Relaxed structures: ZrSeF2

In ZrSeF2, one Zr atom in 8 was replaced by Ti, Nb or Sb. All runs used one cell of 32 atoms, in which the atoms and the lattice relaxed.

ZrSeF2 (P4/mmm), relaxed in PBE:
{"group": "P4/mmm", "cell": {"a": 4.206, "c": 5.144}, "sites": [["F", "2e", 0, 0.5, 0.5], ["Se", "1c", 0.5, 0.5, 0], ["Zr", "1d", 0.5, 0.5, 0.5]]}

Ti substituting for Zr in ZrSeF2 (P4/mmm), 1 in 8, relaxed in PBE:
{"group": "I4/mmm", "cell": {"a": 11.804, "c": 10.24}, "sites": [["F", "8h", 0.1207, 0.1207, 0], ["F", "8h", 0.1256, 0.1256, 0.5], ["F", "16l", 0.1242, 0.3741, 0], ["Se", "4d", 0, 0.5, 0.25], ["Se", "4e", 0, 0, 0.2422], ["Se", "8f", 0.25, 0.25, 0.25], ["Ti", "2a", 0, 0, 0], ["Zr", "2b", 0, 0, 0.5], ["Zr", "4c", 0, 0.5, 0], ["Zr", "8h", 0.246, 0.246, 0]]}

Nb substituting for Zr in ZrSeF2 (P4/mmm), 1 in 8, spin-polarized, relaxed in PBE:
{"group": "I4/mmm", "cell": {"a": 11.871, "c": 10.263}, "sites": [["F", "8h", 0.1242, 0.1242, 0.5], ["F", "8h", 0.1249, 0.1249, 0], ["F", "16l", 0.1247, 0.3748, 0.5], ["Nb", "2a", 0, 0, 0], ["Se", "4d", 0, 0.5, 0.25], ["Se", "4e", 0, 0, 0.2431], ["Se", "8f", 0.25, 0.25, 0.25], ["Zr", "2b", 0, 0, 0.5], ["Zr", "4c", 0, 0.5, 0], ["Zr", "8h", 0.2483, 0.2483, 0]]}

Sb substituting for Zr in ZrSeF2 (P4/mmm), 1 in 8, spin-polarized, relaxed in PBE:
{"group": "I4/mmm", "cell": {"a": 11.987, "c": 10.412}, "sites": [["F", "8h", 0.1246, 0.1246, 0.5], ["F", "8h", 0.1336, 0.1336, 0], ["F", "16l", 0.1222, 0.3737, 0.5], ["Sb", "2a", 0, 0, 0], ["Se", "4d", 0, 0.5, 0.25], ["Se", "4e", 0, 0, 0.2582], ["Se", "8f", 0.25, 0.25, 0.25], ["Zr", "2b", 0, 0, 0.5], ["Zr", "4c", 0, 0.5, 0], ["Zr", "8h", 0.2475, 0.2475, 0.5]]}
